Relaxed structures from a DFT study of gaseous AsH2(SiMe3); name: (trimethylsilyl)arsine

They can include metastable forms and fragments. An ion may have rearranged or come apart. Learned potentials proposed many of the starting structures.

The neutral form of AsH2(SiMe3) (1 As, 3 C, 11 H and 1 Si atoms, singlet), relaxed in ωB97X-D3(BJ):
16
pbc="F F F"
As 1.187 -2.055 0.502
H 0.278 -2.337 1.687
H 2.204 -1.309 1.35
C -0.284 0.994 1.41
Si 0.033 -0.09 -0.082
C 1.09 0.824 -1.329
C -1.589 -0.608 -0.86
H -0.825 1.91 1.118
H -0.891 0.464 2.161
H 0.661 1.293 1.889
H 0.584 1.744 -1.665
H 2.06 1.111 -0.894
H 1.286 0.2 -2.215
H -1.421 -1.246 -1.742
H -2.21 -1.171 -0.146
H -2.164 0.276 -1.184

The cation of AsH2(SiMe3) (1 As, 3 C, 11 H and 1 Si atoms, charge +1, doublet), relaxed in ωB97X-D3(BJ):
16
pbc="F F F"
As 1.104 -1.83 0.688
H 0.417 -2.731 1.674
H 2.455 -1.639 1.316
C -0.33 1.088 1.417
Si -0.101 0.138 -0.154
C 1.107 0.849 -1.354
C -1.625 -0.618 -0.866
H -0.874 2.015 1.159
H -0.938 0.544 2.155
H 0.625 1.383 1.877
H 0.672 1.775 -1.768
H 2.06 1.119 -0.876
H 1.304 0.169 -2.196
H -1.401 -1.284 -1.713
H -2.207 -1.173 -0.115
H -2.267 0.197 -1.244

The neutral form of AsH(SiMe3) (1 As, 3 C, 10 H and 1 Si atoms, doublet), relaxed in ωB97X-D3(BJ):
15
pbc="F F F"
As 1.422 -0.503 2.118
H 0.643 -1.801 2.306
C 0.42 -1.32 -1.091
Si 0.179 0.023 0.193
C 0.807 1.66 -0.462
C -1.635 0.159 0.64
H 0.066 -2.294 -0.717
H 1.481 -1.427 -1.364
H -0.145 -1.08 -2.007
H 0.683 2.461 0.285
H 0.254 1.955 -1.37
H 1.876 1.601 -0.72
H -2.23 0.421 -0.251
H -1.802 0.937 1.402
H -2.018 -0.793 1.038

The cation of AsH(SiMe3) (1 As, 3 C, 10 H and 1 Si atoms, charge +1, singlet), relaxed in ωB97X-D3(BJ):
15
pbc="F F F"
As 0.574 0.833 -2.036
H -0.411 1.965 -1.804
C -1.751 0.353 0.655
Si -0.342 -0.3 -0.324
C 1.452 1.087 -0.184
C 0.339 -1.951 0.098
H -1.671 0.072 1.717
H -1.848 1.444 0.562
H -2.677 -0.101 0.258
H 0.989 0.759 0.79
H 2.434 0.6 -0.217
H 1.538 2.172 -0.049
H 0.456 -2.076 1.186
H 1.298 -2.145 -0.404
H -0.381 -2.713 -0.248

The anion of AsH(SiMe3) (1 As, 3 C, 10 H and 1 Si atoms, charge -1, singlet), relaxed in ωB97X-D3(BJ):
15
pbc="F F F"
As 1.486 -0.486 2.174
H 0.746 -1.817 2.371
C 0.374 -1.286 -1.099
Si 0.248 -0.023 0.318
C 0.806 1.63 -0.433
C -1.627 0.159 0.589
H 0.042 -2.279 -0.751
H 1.422 -1.385 -1.425
H -0.245 -0.997 -1.969
H 0.682 2.446 0.298
H 0.222 1.881 -1.336
H 1.872 1.586 -0.71
H -2.163 0.385 -0.351
H -1.827 0.963 1.315
H -2.039 -0.774 1.009
